Relaxed structures from a DFT study of the gas-phase silylation PtCl2(CO)2 + Si2H6 → Pt(SiH3)Cl(CO)2 + SiH3Cl

They can include metastable forms and fragments. Learned potentials proposed many of the starting structures.

A free molecule (2 C, 1 Cl, 3 H, 2 O, 1 Pt and 1 Si atoms, singlet), relaxed in ωB97X-D3(BJ):
10
pbc="F F F"
Pt 0.609 0.128 0.205
C 0.457 0.809 -1.525
O 0.351 1.219 -2.58
C 2.575 0.612 0.705
O 3.624 0.837 1.048
Cl 0.391 -0.832 2.287
Si -1.638 -0.578 -0.003
H -2.447 0.087 1.046
H -1.69 -2.053 0.14
H -2.232 -0.229 -1.325

An intermediate (2 C, 2 Cl, 6 H, 2 O, 1 Pt and 2 Si atoms, singlet), relaxed in ωB97X-D3(BJ):
15
pbc="F F F"
Pt 0.62 0.172 0.166
C 0.574 1.027 -1.529
O 0.553 1.508 -2.551
C 1.513 1.753 1.412
O 2.032 2.435 2.136
Cl 2.853 -0.675 -0.313
Cl 0.347 -1.062 2.11
Si -1.634 0.731 0.627
H -1.636 1.695 1.756
H -2.23 1.413 -0.556
H -2.448 -0.454 0.954
Si -0.03 -1.848 -0.881
H -1.495 -2.024 -0.727
H 0.273 -1.707 -2.326
H 0.709 -2.966 -0.276
